Relaxed point defects in Co2AlSi2 (P-3m1)

Each is one defect in a periodic cell, named by the atoms that it adds and removes. Nearby atoms may have rearranged, and its site needn't be the most stable one. Unless it was free, the lattice is the bulk crystal's, which may come from another functional.

One interstitial Se atom (Al14Co28SeSi28), relaxed in r2SCAN with the lattice free:
71
Lattice="0 0 -9.19 -7.8318 -6.7825 0 -1.958 10.1738 0" pbc="T T T"
Al -5.896 -3.359 -9.18
Al -7.835 -0.011 -9.168
Al -3.877 0.015 -9.18
Al -0.008 0.02 -9.168
Al -5.853 3.4 -9.168
Al -3.923 6.753 -9.18
Se -1.955 3.397 -8.706
Co -7.859 -4.494 -8.412
Co -1.947 -1.157 -8.447
Co -5.847 -1.101 -8.447
Co -7.829 2.267 -8.432
Co -3.879 2.282 -8.412
Co -1.959 5.621 -8.412
Co -5.903 5.667 -8.447
Si -3.913 -2.255 -7.579
Si -5.891 1.142 -7.57
Si -7.823 4.507 -7.57
Si -1.94 7.934 -7.57
Si -7.65 -2.15 -7.538
Si -1.953 0.929 -7.538
Si -4.093 4.63 -7.538
Si -7.782 -4.539 -6.163
Si -1.957 -1.193 -6.167
Si -5.811 -1.092 -6.167
Si -3.956 2.239 -6.163
Si -7.829 2.267 -6.174
Si -5.929 5.694 -6.167
Si -1.957 5.71 -6.163
Co -3.913 -2.255 -5.317
Co -7.806 -2.238 -5.342
Co -5.86 1.139 -5.316
Co -1.951 1.109 -5.342
Co -7.836 4.536 -5.316
Co -3.939 4.538 -5.342
Co -1.958 7.909 -5.316
Al -1.955 3.397 -4.888
Al -7.823 -6.769 -4.597
Al -5.885 -3.382 -4.576
Al -7.838 0.008 -4.597
Al -3.903 0.017 -4.576
Al -5.867 3.388 -4.597
Al -3.909 6.774 -4.576
Co -7.902 -4.474 -3.812
Co -5.857 -1.103 -3.83
Co -1.943 -1.147 -3.83
Co -7.829 2.267 -3.829
Co -3.84 2.309 -3.812
Co -1.954 5.574 -3.812
Co -5.896 5.659 -3.83
Si -3.913 -2.255 -2.987
Si -7.702 -2.173 -3.021
Si -1.947 0.986 -3.02
Si -5.91 1.128 -2.994
Si -7.802 4.498 -2.994
Si -4.047 4.596 -3.021
Si -1.943 7.957 -2.994
Al -1.955 3.397 -2.266
Si -7.651 -4.617 -1.594
Si -1.964 -1.164 -1.576
Si -5.833 -1.112 -1.576
Si -4.09 2.164 -1.594
Si -7.829 2.267 -1.571
Si -5.9 5.685 -1.576
Si -1.956 5.863 -1.594
Co -7.982 -2.337 -0.767
Co -1.95 1.31 -0.767
Co -3.765 4.436 -0.767
Co -3.913 -2.255 -0.731
Co -5.88 1.12 -0.713
Co -7.81 4.527 -0.713
Co -1.964 7.935 -0.713
